Relaxed structures from a DFT study of NiI adsorbed on Ni/Si-terminated NiSi(010) (axes b < a < c)

They can include metastable forms and reference structures, such as a clean host or a free molecule. Learned potentials proposed many of the starting structures, and made any amorphous part.

A slab (INi41Si40), relaxed in rev-vdW-DF2 with the first 32 atoms held:
82
Lattice="11.2008 0 0 -5.6004 10.3126 0 0 0 22.5" pbc="T T F"
Ni 1.742 0.04 6
Ni 7.342 0.04 6
Si -0.473 0.931 6
Si 5.128 0.931 6
Ni 1.058 2.618 6
Ni 6.659 2.618 6
Si 3.273 3.509 6
Si 8.873 3.509 6
Ni 1.742 5.196 6
Ni 7.343 5.196 6
Si -0.473 6.087 6
Si 5.128 6.087 6
Ni 1.058 7.774 6
Ni 6.659 7.774 6
Si -2.328 8.666 6
Si 3.273 8.666 6
Si 2.328 1.647 7.682
Si 7.928 1.647 7.682
Ni -1.058 2.538 7.682
Ni 4.542 2.538 7.682
Si 0.473 4.225 7.682
Si 6.073 4.225 7.682
Ni -1.742 5.117 7.682
Ni 3.858 5.117 7.682
Si -3.273 6.803 7.682
Si 2.328 6.803 7.682
Ni -1.058 7.695 7.682
Ni 4.542 7.695 7.682
Si 0.473 9.382 7.682
Si 6.073 9.382 7.682
Ni -1.742 10.273 7.682
Ni 3.858 10.273 7.682
Ni 7.369 0.051 9.345
Si 5.17 0.915 9.308
Ni 6.673 2.633 9.348
Si 3.234 3.53 9.32
Si -2.372 8.679 9.309
Ni 1.726 0.063 9.371
Si -0.486 0.957 9.369
Ni 1.044 2.632 9.352
Si 8.878 3.523 9.362
Ni 1.737 5.215 9.37
Ni 7.343 5.205 9.366
Si -0.46 6.054 9.372
Si 5.111 6.109 9.363
Ni 1.061 7.776 9.372
Ni 6.645 7.785 9.36
Si 3.274 8.674 9.363
Ni 4.543 2.522 10.877
Ni -1.066 7.723 10.931
Si 2.348 1.675 11.045
Si 6.028 4.238 11.002
Ni 3.834 5.135 11.036
Si -3.24 6.795 11.025
Si 0.459 9.416 10.999
Si 6.078 9.363 11.05
Ni -1.724 10.27 10.972
Si 7.9 1.637 11.058
Ni -1.102 2.534 11.072
Si 0.532 4.152 11.076
Ni -1.721 5.101 11.077
Si 2.288 6.775 11.108
Ni 4.501 7.719 11.058
Ni 3.887 10.304 11.079
Ni 1.823 0.042 12.56
Ni 7.273 0.094 12.594
Si -0.271 0.924 12.636
Ni 6.495 2.638 12.55
Ni 7.273 5.249 12.558
Ni 6.691 7.793 12.566
Ni 1.043 7.886 12.579
Si 5.093 0.863 12.697
Si 8.579 3.428 12.723
Si 3.424 3.45 12.654
Ni 1.758 5.165 12.698
Si 5.164 6.098 12.677
Si -0.516 6.337 12.725
Si -2.346 8.588 12.694
Si 3.174 8.695 12.686
Ni 1.273 2.608 12.797
Ni -0.613 4.188 13.143
I 0.927 3.955 15.118

A slab (INi41Si40), relaxed in rev-vdW-DF2 with the first 32 atoms held:
82
Lattice="11.2008 0 0 -5.6004 10.3126 0 0 0 22.5" pbc="T T F"
Ni 1.742 0.04 6
Ni 7.342 0.04 6
Si -0.473 0.931 6
Si 5.128 0.931 6
Ni 1.058 2.618 6
Ni 6.659 2.618 6
Si 3.273 3.509 6
Si 8.873 3.509 6
Ni 1.742 5.196 6
Ni 7.343 5.196 6
Si -0.473 6.087 6
Si 5.128 6.087 6
Ni 1.058 7.774 6
Ni 6.659 7.774 6
Si -2.328 8.666 6
Si 3.273 8.666 6
Si 2.328 1.647 7.682
Si 7.928 1.647 7.682
Ni -1.058 2.538 7.682
Ni 4.542 2.538 7.682
Si 0.473 4.225 7.682
Si 6.073 4.225 7.682
Ni -1.742 5.117 7.682
Ni 3.858 5.117 7.682
Si -3.273 6.803 7.682
Si 2.328 6.803 7.682
Ni -1.058 7.695 7.682
Ni 4.542 7.695 7.682
Si 0.473 9.382 7.682
Si 6.073 9.382 7.682
Ni -1.742 10.273 7.682
Ni 3.858 10.273 7.682
Si -0.429 0.953 9.321
Si 5.175 6.105 9.309
Ni 1.037 7.791 9.342
Si 3.237 8.649 9.314
Ni 1.759 0.051 9.354
Ni 7.329 0.051 9.35
Si 5.12 0.947 9.366
Ni 1.067 2.641 9.368
Ni 6.66 2.628 9.367
Si 3.265 3.473 9.375
Si 8.895 3.529 9.365
Ni 1.744 5.194 9.369
Ni 7.359 5.201 9.36
Si -0.467 6.098 9.358
Ni 6.678 7.801 9.371
Si -2.311 8.692 9.369
Ni 3.868 5.149 10.928
Ni 3.861 10.26 10.881
Si 7.975 1.661 11.006
Ni -1.028 2.555 11.039
Si 6.041 4.214 11.024
Si -3.276 6.783 11.048
Si 2.336 6.836 11.001
Ni 4.523 7.685 10.982
Si 6.054 9.403 11.045
Si 2.267 1.579 11.079
Ni 4.521 2.52 11.081
Si 0.514 4.2 11.104
Ni -1.697 5.144 11.05
Ni -1.085 7.72 11.07
Si 0.495 9.368 11.054
Ni -1.703 10.268 11.079
Ni 7.498 0.055 12.543
Si 10.6 0.874 12.646
Ni 6.726 2.67 12.561
Ni 7.311 5.213 12.562
Ni 1.751 5.309 12.583
Ni 1.121 7.829 12.596
Ni 6.578 7.77 12.56
Si -2.521 8.635 12.649
Si 5.415 0.849 12.716
Ni 1.045 2.598 12.708
Si 8.835 3.523 12.669
Si 3.323 3.772 12.735
Si 5.144 6.003 12.698
Si -0.384 6.119 12.691
Si 3.299 8.596 12.698
Ni 1.546 0.02 12.788
Ni 3.411 1.622 13.145
I 1.867 1.379 15.113

A slab (INi41Si40), relaxed in rev-vdW-DF2 with the first 32 atoms held:
82
Lattice="11.2008 0 0 -5.6004 10.3126 0 0 0 22.5" pbc="T T F"
Ni 1.742 0.04 6
Ni 7.342 0.04 6
Si -0.473 0.931 6
Si 5.128 0.931 6
Ni 1.058 2.618 6
Ni 6.659 2.618 6
Si 3.273 3.509 6
Si 8.873 3.509 6
Ni 1.742 5.196 6
Ni 7.343 5.196 6
Si -0.473 6.087 6
Si 5.128 6.087 6
Ni 1.058 7.774 6
Ni 6.659 7.774 6
Si -2.328 8.666 6
Si 3.273 8.666 6
Si 2.328 1.647 7.682
Si 7.928 1.647 7.682
Ni -1.058 2.538 7.682
Ni 4.542 2.538 7.682
Si 0.473 4.225 7.682
Si 6.073 4.225 7.682
Ni -1.742 5.117 7.682
Ni 3.858 5.117 7.682
Si -3.273 6.803 7.682
Si 2.328 6.803 7.682
Ni -1.058 7.695 7.682
Ni 4.542 7.695 7.682
Si 0.473 9.382 7.682
Si 6.073 9.382 7.682
Ni -1.742 10.273 7.682
Ni 3.858 10.273 7.682
Si 3.23 3.52 9.312
Ni 7.369 5.208 9.346
Si 5.172 6.071 9.306
Ni 6.674 7.789 9.347
Si 3.234 8.688 9.319
Ni 1.743 0.049 9.365
Ni 7.337 0.06 9.369
Si 5.139 0.898 9.374
Si -0.489 0.953 9.362
Ni 1.045 2.628 9.36
Ni 6.66 2.62 9.372
Si 8.875 3.52 9.363
Ni 1.726 5.219 9.371
Si -0.487 6.113 9.37
Ni 1.044 7.789 9.353
Si -2.323 8.68 9.36
Ni 4.534 2.564 10.941
Ni 4.545 7.679 10.871
Si 2.359 1.637 11.027
Si 0.478 4.207 11.05
Si 6.059 4.257 10.999
Ni 3.876 5.115 10.967
Si 2.352 6.835 11.043
Si 6.029 9.396 11.002
Ni 3.835 10.293 11.035
Si 7.889 1.619 11.106
Ni -1.099 2.564 11.056
Ni -1.713 5.15 11.083
Si -3.303 6.795 11.061
Ni -1.104 7.692 11.069
Si 0.536 9.306 11.077
Ni -1.721 10.255 11.079
Ni 1.669 0.096 12.562
Ni 1.091 2.639 12.566
Ni 6.641 2.726 12.579
Ni 1.825 5.202 12.558
Ni 7.27 5.248 12.594
Si -0.267 6.09 12.631
Ni 6.487 7.795 12.552
Ni 7.36 0.009 12.699
Si -0.439 0.945 12.678
Si 5.097 1.164 12.72
Si 3.253 3.437 12.693
Si 8.771 3.536 12.684
Si 5.09 6.015 12.695
Si -2.627 8.587 12.723
Si 3.437 8.609 12.654
Ni 1.287 7.765 12.802
Ni -0.611 9.328 13.145
I 0.931 9.096 15.121

A slab (INi41Si40), relaxed in rev-vdW-DF2 with the first 32 atoms held:
82
Lattice="11.2008 0 0 -5.6004 10.3126 0 0 0 22.5" pbc="T T F"
Ni 1.742 0.04 6
Ni 7.342 0.04 6
Si -0.473 0.931 6
Si 5.128 0.931 6
Ni 1.058 2.618 6
Ni 6.659 2.618 6
Si 3.273 3.509 6
Si 8.873 3.509 6
Ni 1.742 5.196 6
Ni 7.343 5.196 6
Si -0.473 6.087 6
Si 5.128 6.087 6
Ni 1.058 7.774 6
Ni 6.659 7.774 6
Si -2.328 8.666 6
Si 3.273 8.666 6
Si 2.328 1.647 7.682
Si 7.928 1.647 7.682
Ni -1.058 2.538 7.682
Ni 4.542 2.538 7.682
Si 0.473 4.225 7.682
Si 6.073 4.225 7.682
Ni -1.742 5.117 7.682
Ni 3.858 5.117 7.682
Si -3.273 6.803 7.682
Si 2.328 6.803 7.682
Ni -1.058 7.695 7.682
Ni 4.542 7.695 7.682
Si 0.473 9.382 7.682
Si 6.073 9.382 7.682
Ni -1.742 10.273 7.682
Ni 3.858 10.273 7.682
Ni 1.768 0.052 9.345
Si -0.429 0.916 9.307
Ni 1.073 2.633 9.348
Si 8.835 3.531 9.32
Si 3.229 8.677 9.311
Ni 7.327 0.062 9.371
Si 5.114 0.957 9.37
Ni 6.645 2.633 9.353
Si 3.279 3.523 9.362
Ni 1.743 5.204 9.366
Ni 7.338 5.215 9.368
Si -0.489 6.108 9.362
Si 5.14 6.053 9.373
Ni 1.045 7.783 9.36
Ni 6.661 7.776 9.372
Si -2.326 8.676 9.362
Ni -1.056 2.522 10.876
Ni 4.534 7.721 10.937
Si 7.951 1.677 11.044
Si 0.428 4.239 11.003
Ni -1.766 5.136 11.036
Si 2.359 6.794 11.027
Si 0.477 9.362 11.047
Si 6.06 9.414 11
Ni 3.876 10.27 10.968
Si 2.299 1.638 11.06
Ni 4.497 2.534 11.072
Si 6.135 4.151 11.076
Ni 3.88 5.1 11.078
Si -3.313 6.776 11.107
Ni -1.1 7.719 11.055
Ni -1.713 10.305 11.081
Ni 7.424 0.043 12.556
Ni 1.673 0.092 12.595
Si 5.331 0.926 12.634
Ni 0.89 2.637 12.551
Ni 1.67 5.251 12.562
Ni 1.09 7.794 12.566
Ni 6.642 7.885 12.581
Si 10.693 0.859 12.695
Si 2.975 3.429 12.725
Si 9.03 3.453 12.655
Ni 7.36 5.165 12.7
Si -0.439 6.101 12.678
Si 5.093 6.328 12.721
Si 3.254 8.591 12.692
Si -2.428 8.693 12.685
Ni 6.881 2.606 12.8
Ni 4.99 4.179 13.14
I 6.525 3.942 15.12

A slab (INi41Si40), relaxed in rev-vdW-DF2 with the first 32 atoms held:
82
Lattice="11.2008 0 0 -5.6004 10.3126 0 0 0 22.5" pbc="T T F"
Ni 1.742 0.04 6
Ni 7.342 0.04 6
Si -0.473 0.931 6
Si 5.128 0.931 6
Ni 1.058 2.618 6
Ni 6.659 2.618 6
Si 3.273 3.509 6
Si 8.873 3.509 6
Ni 1.742 5.196 6
Ni 7.343 5.196 6
Si -0.473 6.087 6
Si 5.128 6.087 6
Ni 1.058 7.774 6
Ni 6.659 7.774 6
Si -2.328 8.666 6
Si 3.273 8.666 6
Si 2.328 1.647 7.682
Si 7.928 1.647 7.682
Ni -1.058 2.538 7.682
Ni 4.542 2.538 7.682
Si 0.473 4.225 7.682
Si 6.073 4.225 7.682
Ni -1.742 5.117 7.682
Ni 3.858 5.117 7.682
Si -3.273 6.803 7.682
Si 2.328 6.803 7.682
Ni -1.058 7.695 7.682
Ni 4.542 7.695 7.682
Si 0.473 9.382 7.682
Si 6.073 9.382 7.682
Ni -1.742 10.273 7.682
Ni 3.858 10.273 7.682
Si -0.456 0.942 9.347
Si 8.875 3.528 9.347
Ni 1.751 5.201 9.346
Ni 7.355 5.201 9.328
Si 5.15 6.094 9.331
Si 3.252 8.673 9.338
Ni 1.745 0.047 9.351
Ni 7.337 0.057 9.39
Si 5.136 0.941 9.355
Ni 1.065 2.628 9.364
Ni 6.657 2.631 9.372
Si 3.263 3.494 9.351
Si -0.47 6.103 9.357
Ni 1.047 7.786 9.351
Ni 6.666 7.798 9.386
Si -2.332 8.666 9.354
Ni -1.06 2.574 10.998
Si 0.488 4.241 11.032
Si 6.066 4.237 11.021
Ni 3.877 5.108 10.984
Si -3.301 6.727 11.032
Si 2.359 6.804 11.009
Ni 4.531 7.693 10.974
Si 0.476 9.321 11.047
Ni -1.738 10.273 11.005
Ni 3.863 10.291 11.003
Si 2.304 1.606 11.072
Si 7.965 1.675 11.05
Ni 4.507 2.543 11.069
Ni -1.697 5.137 11.06
Ni -1.097 7.688 11.062
Si 6.047 9.436 11.065
Ni 6.536 7.76 12.51
Ni 7.379 0.034 12.556
Si 5.302 1.05 12.611
Ni 1.035 2.674 12.578
Ni 6.733 2.722 12.583
Ni 7.313 5.213 12.61
Ni 1.772 5.251 12.577
Ni 1.15 7.773 12.631
Si -2.628 8.593 12.563
Ni 1.648 0.114 12.731
Si -0.495 0.977 12.686
Si 3.177 3.512 12.671
Si 8.871 3.517 12.721
Si 5.137 6.001 12.698
Si -0.348 6.071 12.707
Si 3.275 8.615 12.672
Ni -0.653 9.28 13.233
I 3.389 0.21 14.892
